Relaxed crystal structures

UNiAs2 (P4/nmm), relaxed in PBEsol:
{"group": "P4/nmm", "origin": 2, "cell": {"a": 3.907, "c": 8.944}, "sites": [["U", "2c", 0.25, 0.25, 0.2529], ["Ni", "2a", 0.75, 0.25, 0], ["As", "2b", 0.75, 0.25, 0.5], ["As", "2c", 0.25, 0.25, 0.8422]]}

PbBiNi2O6 (R3), relaxed in r2SCAN:
{"group": "R3", "cell": {"a": 5.418, "c": 13.94}, "sites": [["Pb", "3a", 0, 0, 0], ["Bi", "3a", 0, 0, 0.4974], ["Ni", "3a", 0, 0, 0.2142], ["Ni", "3a", 0, 0, 0.7149], ["O", "9b", 0.0586, 0.3531, 0.2859], ["O", "9b", 0.0714, 0.7216, 0.7862]]}

PbBiNi2O6 (R3), relaxed in r2SCAN+U:
{"group": "R3", "cell": {"a": 5.425, "c": 14.177}, "sites": [["Pb", "3a", 0, 0, 0], ["Bi", "3a", 0, 0, 0.498], ["Ni", "3a", 0, 0, 0.2122], ["Ni", "3a", 0, 0, 0.7119], ["O", "9b", 0.0516, 0.3558, 0.2819], ["O", "9b", 0.0631, 0.7093, 0.7818]]}

NiTaO4 (P2/c), relaxed in r2SCAN:
{"group": "P2/c", "cell": {"a": 4.509, "b": 5.431, "c": 5.053, "beta": 86.29}, "sites": [["Ni", "2f", 0.5, 0.6478, 0.25], ["Ta", "2e", 0, 0.183, 0.25], ["O", "4g", 0.2318, 0.1144, 0.913], ["O", "4g", 0.2704, 0.3975, 0.4103]]}
